Relaxed structures from a DFT study of PH3 adsorbed on Ru(0001), with a quarter layer of O in hcp hollows (2×2)

They can include metastable forms and reference structures, such as a clean host or a free molecule. Learned potentials proposed many of the starting structures, and made any amorphous part.

A slab (H3O4PRu64), relaxed in r2SCAN+rVV10 with the first 32 atoms held:
72
Lattice="10.788 0 0 -5.394 9.3427 0 0 0 24" pbc="T T F"
Ru 0 1.557 5
Ru 2.697 1.557 5
Ru 5.394 1.557 5
Ru 8.091 1.557 5
Ru -1.349 3.893 5
Ru 1.349 3.893 5
Ru 4.045 3.893 5
Ru 6.743 3.893 5
Ru -2.697 6.229 5
Ru 0 6.229 5
Ru 2.697 6.229 5
Ru 5.394 6.229 5
Ru -4.045 8.564 5
Ru -1.349 8.564 5
Ru 1.349 8.564 5
Ru 4.045 8.564 5
Ru 1.349 0.779 7.126
Ru 4.045 0.779 7.126
Ru 6.743 0.779 7.126
Ru 9.44 0.779 7.126
Ru 0 3.114 7.126
Ru 2.697 3.114 7.126
Ru 5.394 3.114 7.126
Ru 8.091 3.114 7.126
Ru -1.349 5.45 7.126
Ru 1.349 5.45 7.126
Ru 4.045 5.45 7.126
Ru 6.743 5.45 7.126
Ru -2.697 7.786 7.126
Ru 0 7.786 7.126
Ru 2.697 7.786 7.126
Ru 5.394 7.786 7.126
Ru 0.007 1.55 9.213
Ru 5.401 1.553 9.219
Ru -2.691 6.226 9.213
Ru 2.706 6.226 9.213
Ru 2.701 1.529 9.275
Ru 8.098 1.529 9.275
Ru -1.321 3.904 9.27
Ru 1.325 3.906 9.267
Ru 4.072 3.903 9.275
Ru 6.72 3.907 9.271
Ru 0.004 6.199 9.269
Ru 5.399 6.194 9.262
Ru -4.013 8.578 9.262
Ru -1.372 8.577 9.272
Ru 1.377 8.573 9.275
Ru 4.016 8.582 9.259
Ru 2.697 3.114 11.266
Ru 8.091 3.115 11.266
Ru 0 7.785 11.266
Ru 5.394 7.786 11.32
Ru 1.436 0.739 11.361
Ru 3.971 0.735 11.364
Ru 6.828 0.729 11.363
Ru 9.363 0.744 11.36
Ru 0 3.205 11.359
Ru 5.395 3.201 11.363
Ru -1.262 5.4 11.36
Ru 1.27 5.405 11.359
Ru 4.124 5.394 11.361
Ru 6.674 5.398 11.359
Ru -2.686 7.871 11.359
Ru 2.689 7.869 11.359
O 0.008 1.57 12.497
O 5.403 1.553 12.495
O -2.678 6.217 12.496
O 2.69 6.216 12.497
P 5.399 7.78 13.623
H 4.317 7.162 14.289
H 6.474 7.152 14.291
H 5.407 9.023 14.293

A slab (H3O4PRu64), relaxed in r2SCAN+rVV10 with the first 32 atoms held:
72
Lattice="10.788 0 0 -5.394 9.3427 0 0 0 24" pbc="T T F"
Ru 0 1.557 5
Ru 2.697 1.557 5
Ru 5.394 1.557 5
Ru 8.091 1.557 5
Ru -1.349 3.893 5
Ru 1.349 3.893 5
Ru 4.045 3.893 5
Ru 6.743 3.893 5
Ru -2.697 6.229 5
Ru 0 6.229 5
Ru 2.697 6.229 5
Ru 5.394 6.229 5
Ru -4.045 8.564 5
Ru -1.349 8.564 5
Ru 1.349 8.564 5
Ru 4.045 8.564 5
Ru 1.349 0.779 7.126
Ru 4.045 0.779 7.126
Ru 6.743 0.779 7.126
Ru 9.44 0.779 7.126
Ru 0 3.114 7.126
Ru 2.697 3.114 7.126
Ru 5.394 3.114 7.126
Ru 8.091 3.114 7.126
Ru -1.349 5.45 7.126
Ru 1.349 5.45 7.126
Ru 4.045 5.45 7.126
Ru 6.743 5.45 7.126
Ru -2.697 7.786 7.126
Ru 0 7.786 7.126
Ru 2.697 7.786 7.126
Ru 5.394 7.786 7.126
Ru 0.009 1.546 9.221
Ru 5.394 1.557 9.226
Ru -2.692 6.232 9.216
Ru 2.707 6.227 9.213
Ru -1.369 8.569 9.243
Ru 2.709 1.52 9.259
Ru 8.098 1.528 9.262
Ru -1.319 3.897 9.255
Ru 1.329 3.909 9.255
Ru 4.077 3.904 9.269
Ru 6.719 3.898 9.262
Ru 0.009 6.204 9.257
Ru 5.4 6.201 9.264
Ru -4.009 8.558 9.276
Ru 1.379 8.566 9.26
Ru 4.009 8.579 9.256
Ru 3.974 0.745 11.349
Ru 6.809 0.733 11.347
Ru 2.697 3.113 11.251
Ru 8.089 3.109 11.255
Ru 0.001 3.215 11.344
Ru -1.253 5.386 11.335
Ru 1.273 5.402 11.348
Ru 6.673 5.381 11.349
Ru -0.014 7.788 11.255
Ru 1.422 0.794 11.356
Ru 9.347 0.769 11.38
Ru 5.388 3.204 11.363
Ru 4.122 5.402 11.361
Ru 5.403 7.782 11.374
Ru 2.658 7.852 11.388
Ru -2.688 7.86 11.509
H 4.117 8.479 12.392
O 5.399 1.549 12.492
O -0.015 1.63 12.505
O -2.634 6.056 12.515
O 2.671 6.179 12.506
P -4.177 8.157 13.277
H -4.418 9.279 14.099
H -3.925 7.176 14.263

A slab (H3O4PRu64), relaxed in rev-vdW-DF2 with the first 32 atoms held:
72
Lattice="10.8452 0 0 -5.4226 9.3922 0 0 0 24.1272" pbc="T T F"
Ru 0 1.565 5.027
Ru 2.711 1.565 5.027
Ru 5.423 1.565 5.027
Ru 8.134 1.565 5.027
Ru -1.356 3.914 5.027
Ru 1.356 3.914 5.027
Ru 4.066 3.914 5.027
Ru 6.779 3.914 5.027
Ru -2.711 6.262 5.027
Ru 0 6.262 5.027
Ru 2.711 6.262 5.027
Ru 5.423 6.262 5.027
Ru -4.066 8.609 5.027
Ru -1.356 8.609 5.027
Ru 1.356 8.609 5.027
Ru 4.066 8.609 5.027
Ru 1.356 0.783 7.164
Ru 4.066 0.783 7.164
Ru 6.779 0.783 7.164
Ru 9.49 0.783 7.164
Ru 0 3.131 7.164
Ru 2.711 3.131 7.164
Ru 5.423 3.131 7.164
Ru 8.134 3.131 7.164
Ru -1.356 5.479 7.164
Ru 1.356 5.479 7.164
Ru 4.066 5.479 7.164
Ru 6.779 5.479 7.164
Ru -2.711 7.827 7.164
Ru 0 7.827 7.164
Ru 2.711 7.827 7.164
Ru 5.423 7.827 7.164
Ru 2.715 1.532 9.31
Ru 8.138 1.539 9.316
Ru 0.008 1.563 9.264
Ru 5.428 1.562 9.264
Ru -1.33 3.922 9.322
Ru 1.327 3.93 9.307
Ru 4.098 3.927 9.31
Ru 6.756 3.925 9.318
Ru 0.005 6.235 9.321
Ru 5.426 6.236 9.321
Ru -2.705 6.258 9.269
Ru 2.717 6.256 9.264
Ru -4.043 8.62 9.322
Ru -1.377 8.623 9.319
Ru 1.381 8.62 9.316
Ru 4.045 8.622 9.314
Ru 8.133 3.131 11.328
Ru 0 7.828 11.328
Ru 5.422 7.827 11.328
Ru 1.431 0.727 11.42
Ru 4 0.733 11.417
Ru 6.863 0.734 11.42
Ru 9.412 0.74 11.419
Ru 2.711 3.131 11.378
Ru -0.01 3.213 11.418
Ru 5.433 3.215 11.417
Ru -1.273 5.431 11.422
Ru 1.28 5.446 11.418
Ru 4.153 5.441 11.42
Ru 6.704 5.437 11.422
Ru -2.712 7.912 11.422
Ru 2.71 7.915 11.419
O -0.006 1.554 12.565
O 5.44 1.556 12.563
O -2.704 6.257 12.562
O 2.719 6.272 12.564
P 2.717 3.127 13.702
H 1.635 2.498 14.377
H 3.803 2.504 14.375
H 2.713 4.379 14.377

A slab (H3O4PRu64), relaxed in vdW-DF2 with the first 32 atoms held:
72
Lattice="11.1785 0 0 -5.5893 9.6809 0 0 0 24.8688" pbc="T T F"
Ru 0 1.613 5.181
Ru 2.795 1.613 5.181
Ru 5.589 1.613 5.181
Ru 8.384 1.613 5.181
Ru -1.398 4.034 5.181
Ru 1.398 4.034 5.181
Ru 4.191 4.034 5.181
Ru 6.987 4.034 5.181
Ru -2.795 6.455 5.181
Ru 0 6.455 5.181
Ru 2.795 6.455 5.181
Ru 5.589 6.455 5.181
Ru -4.191 8.874 5.181
Ru -1.398 8.874 5.181
Ru 1.398 8.874 5.181
Ru 4.191 8.874 5.181
Ru 1.398 0.807 7.384
Ru 4.191 0.807 7.384
Ru 6.987 0.807 7.384
Ru 9.782 0.807 7.384
Ru 0 3.227 7.384
Ru 2.795 3.227 7.384
Ru 5.589 3.227 7.384
Ru 8.384 3.227 7.384
Ru -1.398 5.647 7.384
Ru 1.398 5.647 7.384
Ru 4.191 5.647 7.384
Ru 6.987 5.647 7.384
Ru -2.795 8.068 7.384
Ru 0 8.068 7.384
Ru 2.795 8.068 7.384
Ru 5.589 8.068 7.384
Ru 0.008 1.612 9.54
Ru 5.594 1.611 9.54
Ru 2.8 6.448 9.54
Ru -2.789 6.451 9.544
Ru 2.798 1.58 9.605
Ru 8.388 1.581 9.606
Ru -1.367 4.045 9.609
Ru 4.223 4.047 9.605
Ru 6.959 4.048 9.605
Ru 1.369 4.05 9.601
Ru 0.005 6.422 9.609
Ru 5.593 6.422 9.609
Ru -4.163 8.888 9.61
Ru -1.424 8.891 9.605
Ru 1.428 8.887 9.606
Ru 4.165 8.89 9.602
Ru 8.383 3.227 11.667
Ru 0 8.068 11.667
Ru 5.589 8.068 11.667
Ru 1.487 0.739 11.772
Ru 4.112 0.745 11.769
Ru 7.086 0.749 11.776
Ru 9.69 0.755 11.775
Ru 2.795 3.227 11.75
Ru -0.013 3.326 11.769
Ru 5.603 3.328 11.768
Ru -1.301 5.592 11.776
Ru 1.305 5.609 11.769
Ru 4.295 5.604 11.772
Ru 6.901 5.599 11.775
Ru -2.795 8.166 11.776
Ru 2.794 8.172 11.775
O -0.003 1.603 12.905
O 5.605 1.605 12.903
O -2.787 6.449 12.905
O 2.802 6.462 12.904
P 2.799 3.223 14.156
H 1.722 2.6 14.828
H 3.877 2.602 14.826
H 2.797 4.468 14.828

A slab (H3O4PRu64), relaxed in RPBE with the first 32 atoms held:
72
Lattice="10.939 0 0 -5.4695 9.4735 0 0 0 24.336" pbc="T T F"
Ru 0 1.579 5.07
Ru 2.735 1.579 5.07
Ru 5.47 1.579 5.07
Ru 8.204 1.579 5.07
Ru -1.368 3.947 5.07
Ru 1.368 3.947 5.07
Ru 4.102 3.947 5.07
Ru 6.837 3.947 5.07
Ru -2.735 6.316 5.07
Ru 0 6.316 5.07
Ru 2.735 6.316 5.07
Ru 5.469 6.316 5.07
Ru -4.102 8.684 5.07
Ru -1.368 8.684 5.07
Ru 1.368 8.684 5.07
Ru 4.102 8.684 5.07
Ru 1.368 0.79 7.226
Ru 4.102 0.79 7.226
Ru 6.837 0.79 7.226
Ru 9.572 0.79 7.226
Ru 0 3.158 7.226
Ru 2.735 3.158 7.226
Ru 5.469 3.158 7.226
Ru 8.204 3.158 7.226
Ru -1.368 5.526 7.226
Ru 1.368 5.526 7.226
Ru 4.102 5.526 7.226
Ru 6.837 5.526 7.226
Ru -2.735 7.895 7.226
Ru 0 7.895 7.226
Ru 2.735 7.895 7.226
Ru 5.47 7.895 7.226
Ru 0.009 1.577 9.339
Ru 5.474 1.576 9.339
Ru -2.728 6.312 9.344
Ru 2.741 6.309 9.339
Ru 2.739 1.547 9.398
Ru 8.209 1.55 9.397
Ru -1.338 3.957 9.404
Ru 1.34 3.963 9.395
Ru 4.132 3.96 9.398
Ru 6.812 3.96 9.401
Ru 0.006 6.286 9.404
Ru 5.473 6.287 9.404
Ru -4.075 8.696 9.404
Ru -1.391 8.7 9.401
Ru 1.395 8.695 9.397
Ru 4.078 8.698 9.395
Ru 8.204 3.158 11.418
Ru 0 7.895 11.418
Ru 5.47 7.895 11.418
Ru 1.443 0.732 11.518
Ru 4.034 0.737 11.516
Ru 6.925 0.739 11.514
Ru 9.492 0.744 11.512
Ru -0.01 3.242 11.516
Ru 2.735 3.158 11.498
Ru 5.481 3.243 11.515
Ru -1.284 5.478 11.519
Ru 1.29 5.494 11.516
Ru 4.19 5.489 11.518
Ru 6.763 5.484 11.519
Ru -2.735 7.98 11.519
Ru 2.734 7.987 11.512
O -0.014 1.563 12.669
O 5.495 1.564 12.668
O -2.727 6.311 12.671
O 2.742 6.336 12.669
P 2.739 3.156 13.844
H 1.661 2.536 14.535
H 3.813 2.533 14.538
H 2.744 4.399 14.535

A slab (H3O4PRu64), relaxed in rev-vdW-DF2 with the first 32 atoms held:
72
Lattice="10.8452 0 0 -5.4226 9.3922 0 0 0 24.1272" pbc="T T F"
Ru 0 1.565 5.027
Ru 2.711 1.565 5.027
Ru 5.423 1.565 5.027
Ru 8.134 1.565 5.027
Ru -1.356 3.914 5.027
Ru 1.356 3.914 5.027
Ru 4.066 3.914 5.027
Ru 6.779 3.914 5.027
Ru -2.711 6.262 5.027
Ru 0 6.262 5.027
Ru 2.711 6.262 5.027
Ru 5.423 6.262 5.027
Ru -4.066 8.609 5.027
Ru -1.356 8.609 5.027
Ru 1.356 8.609 5.027
Ru 4.066 8.609 5.027
Ru 1.356 0.783 7.164
Ru 4.066 0.783 7.164
Ru 6.779 0.783 7.164
Ru 9.49 0.783 7.164
Ru 0 3.131 7.164
Ru 2.711 3.131 7.164
Ru 5.423 3.131 7.164
Ru 8.134 3.131 7.164
Ru -1.356 5.479 7.164
Ru 1.356 5.479 7.164
Ru 4.066 5.479 7.164
Ru 6.779 5.479 7.164
Ru -2.711 7.827 7.164
Ru 0 7.827 7.164
Ru 2.711 7.827 7.164
Ru 5.423 7.827 7.164
Ru 2.723 1.531 9.306
Ru 8.141 1.539 9.31
Ru 0.009 1.555 9.271
Ru 5.423 1.565 9.275
Ru -1.328 3.917 9.302
Ru 1.338 3.928 9.302
Ru 4.096 3.924 9.316
Ru 6.757 3.919 9.31
Ru 0.009 6.239 9.305
Ru 5.428 6.236 9.311
Ru -2.706 6.264 9.268
Ru 2.721 6.26 9.263
Ru -4.033 8.603 9.323
Ru -1.375 8.614 9.294
Ru 1.383 8.612 9.308
Ru 4.033 8.624 9.304
Ru 2.711 3.13 11.313
Ru 8.133 3.126 11.318
Ru -0.014 7.83 11.319
Ru 6.843 0.737 11.407
Ru 1.429 0.798 11.412
Ru 3.996 0.75 11.409
Ru 9.402 0.777 11.438
Ru 0.001 3.228 11.405
Ru 5.416 3.217 11.422
Ru -1.26 5.416 11.396
Ru 1.281 5.432 11.409
Ru 4.142 5.431 11.421
Ru 6.71 5.411 11.408
Ru 5.431 7.824 11.431
Ru 2.671 7.889 11.446
Ru -2.702 7.899 11.562
H 4.131 8.532 12.457
O -0.009 1.636 12.574
O 5.429 1.557 12.559
O -2.65 6.091 12.582
O 2.688 6.21 12.573
P -4.196 8.196 13.349
H -4.429 9.325 14.182
H -3.947 7.2 14.337

A slab (H3O4PRu64), relaxed in vdW-DF2 with the first 32 atoms held:
72
Lattice="11.1785 0 0 -5.5893 9.6809 0 0 0 24.8688" pbc="T T F"
Ru 0 1.613 5.181
Ru 2.795 1.613 5.181
Ru 5.589 1.613 5.181
Ru 8.384 1.613 5.181
Ru -1.398 4.034 5.181
Ru 1.398 4.034 5.181
Ru 4.191 4.034 5.181
Ru 6.987 4.034 5.181
Ru -2.795 6.455 5.181
Ru 0 6.455 5.181
Ru 2.795 6.455 5.181
Ru 5.589 6.455 5.181
Ru -4.191 8.874 5.181
Ru -1.398 8.874 5.181
Ru 1.398 8.874 5.181
Ru 4.191 8.874 5.181
Ru 1.398 0.807 7.384
Ru 4.191 0.807 7.384
Ru 6.987 0.807 7.384
Ru 9.782 0.807 7.384
Ru 0 3.227 7.384
Ru 2.795 3.227 7.384
Ru 5.589 3.227 7.384
Ru 8.384 3.227 7.384
Ru -1.398 5.647 7.384
Ru 1.398 5.647 7.384
Ru 4.191 5.647 7.384
Ru 6.987 5.647 7.384
Ru -2.795 8.068 7.384
Ru 0 8.068 7.384
Ru 2.795 8.068 7.384
Ru 5.589 8.068 7.384
Ru 0.007 1.604 9.547
Ru -2.791 6.46 9.545
Ru 2.804 6.454 9.54
Ru 2.813 1.573 9.593
Ru 5.588 1.613 9.55
Ru 8.394 1.58 9.596
Ru -1.363 4.037 9.59
Ru 4.227 4.047 9.604
Ru 6.961 4.04 9.594
Ru 1.374 4.052 9.589
Ru 0.008 6.426 9.595
Ru 5.596 6.428 9.604
Ru -4.151 8.863 9.618
Ru -1.42 8.878 9.576
Ru 1.428 8.876 9.597
Ru 4.154 8.886 9.595
Ru 2.795 3.229 11.65
Ru 1.482 0.83 11.748
Ru 8.383 3.216 11.653
Ru -1.289 5.575 11.748
Ru -0.024 8.071 11.659
Ru 4.1 0.761 11.764
Ru 7.06 0.754 11.756
Ru 9.672 0.797 11.795
Ru 0.001 3.343 11.759
Ru 5.582 3.331 11.775
Ru 1.309 5.592 11.763
Ru 4.282 5.59 11.774
Ru 6.909 5.564 11.756
Ru 2.742 8.147 11.806
Ru 5.607 8.062 11.806
Ru -2.797 8.175 11.97
H 4.265 8.782 12.787
O 5.588 1.604 12.895
O -0.002 1.683 12.911
O -2.729 6.263 12.927
O 2.77 6.399 12.913
P -4.343 8.379 13.796
H -4.572 9.499 14.627
H -4.125 7.377 14.771

A slab (H3O4PRu64), relaxed in RPBE with the first 32 atoms held:
72
Lattice="10.939 0 0 -5.4695 9.4735 0 0 0 24.336" pbc="T T F"
Ru 0 1.579 5.07
Ru 2.735 1.579 5.07
Ru 5.47 1.579 5.07
Ru 8.204 1.579 5.07
Ru -1.368 3.947 5.07
Ru 1.368 3.947 5.07
Ru 4.102 3.947 5.07
Ru 6.837 3.947 5.07
Ru -2.735 6.316 5.07
Ru 0 6.316 5.07
Ru 2.735 6.316 5.07
Ru 5.469 6.316 5.07
Ru -4.102 8.684 5.07
Ru -1.368 8.684 5.07
Ru 1.368 8.684 5.07
Ru 4.102 8.684 5.07
Ru 1.368 0.79 7.226
Ru 4.102 0.79 7.226
Ru 6.837 0.79 7.226
Ru 9.572 0.79 7.226
Ru 0 3.158 7.226
Ru 2.735 3.158 7.226
Ru 5.469 3.158 7.226
Ru 8.204 3.158 7.226
Ru -1.368 5.526 7.226
Ru 1.368 5.526 7.226
Ru 4.102 5.526 7.226
Ru 6.837 5.526 7.226
Ru -2.735 7.895 7.226
Ru 0 7.895 7.226
Ru 2.735 7.895 7.226
Ru 5.47 7.895 7.226
Ru 0.009 1.568 9.346
Ru -2.73 6.319 9.342
Ru 2.745 6.315 9.339
Ru 2.747 1.541 9.389
Ru 8.211 1.549 9.391
Ru 5.469 1.578 9.351
Ru -1.338 3.952 9.383
Ru 1.347 3.964 9.383
Ru 4.133 3.96 9.398
Ru 6.813 3.954 9.391
Ru 0.009 6.291 9.386
Ru 5.475 6.289 9.395
Ru -4.065 8.678 9.408
Ru -1.389 8.69 9.374
Ru 1.397 8.687 9.39
Ru 4.066 8.699 9.386
Ru 2.734 3.158 11.404
Ru 8.202 3.152 11.407
Ru -0.015 7.898 11.41
Ru 6.901 0.744 11.503
Ru 1.44 0.807 11.511
Ru 4.029 0.755 11.508
Ru 9.48 0.783 11.537
Ru 5.462 3.246 11.518
Ru 0 3.259 11.499
Ru -1.272 5.462 11.49
Ru 1.291 5.479 11.505
Ru 4.178 5.478 11.518
Ru 6.768 5.455 11.506
Ru 5.481 7.894 11.537
Ru 2.694 7.96 11.546
Ru -2.731 7.971 11.678
H 4.169 8.607 12.541
O 5.474 1.571 12.666
O -0.013 1.661 12.679
O -2.666 6.131 12.691
O 2.706 6.262 12.68
P -4.238 8.251 13.468
H -4.458 9.374 14.313
H -4.008 7.257 14.463
